Relaxed point defects in Zr4MnBi2 (I4/mcm)

Each is one defect in a periodic cell, named by the atoms that it adds and removes. Nearby atoms may have rearranged, and its site needn't be the most stable one. Unless it was free, the lattice is the bulk crystal's, which may come from another functional.

One Zr vacancy (Bi16Mn8Zr31, net moment 1.6 μB), relaxed in r2SCAN:
55
Lattice="0 0 -10.7255 -11.1699 0 0 0 11.1699 0" pbc="T T T"
Mn -5.617 5.563 -9.389
Mn -0.016 11.102 -9.43
Zr -8.987 0.936 -8.175
Zr -0.855 2.214 -8.173
Zr -6.499 3.34 -8.056
Zr -3.362 4.654 -8.06
Zr -7.819 6.484 -8.05
Zr -4.679 7.794 -8.051
Bi -3.973 1.58 -8.026
Bi -9.555 3.99 -7.962
Bi -1.588 7.155 -8.038
Zr -10.256 8.931 -8.05
Bi -7.178 9.587 -8.022
Zr -2.23 10.245 -8.047
Mn -0.003 -0.001 -6.712
Mn -5.585 5.577 -6.707
Zr -2.199 0.935 -5.363
Bi -7.177 1.571 -5.363
Zr -10.254 2.198 -5.363
Zr -4.684 3.346 -5.363
Bi -1.58 3.987 -5.363
Zr -7.803 4.669 -5.363
Zr -3.363 6.481 -5.363
Bi -9.587 7.183 -5.363
Zr -6.502 7.807 -5.363
Zr -0.916 8.944 -5.363
Bi -3.994 9.585 -5.363
Zr -8.95 10.276 -5.363
Mn -0.003 -0.001 -4.013
Mn -5.585 5.577 -4.019
Bi -9.555 3.99 -2.764
Bi -3.973 1.58 -2.699
Zr -6.499 3.34 -2.67
Zr -3.362 4.654 -2.666
Zr -7.819 6.484 -2.675
Bi -1.588 7.155 -2.688
Zr -4.679 7.794 -2.674
Zr -10.256 8.931 -2.676
Bi -7.178 9.587 -2.703
Zr -2.23 10.245 -2.679
Zr -8.987 0.936 -2.551
Zr -0.855 2.214 -2.553
Mn -5.617 5.563 -1.336
Mn -0.016 11.102 -1.296
Zr -2.261 0.925 0
Bi -7.141 1.576 0
Zr -4.677 3.346 0
Bi -1.56 3.994 0
Zr -7.865 4.601 0
Zr -3.382 6.472 0
Bi -9.612 7.123 0
Zr -6.527 7.782 0
Zr -0.941 8.91 0
Bi -4.024 9.57 0
Zr -8.889 10.201 0
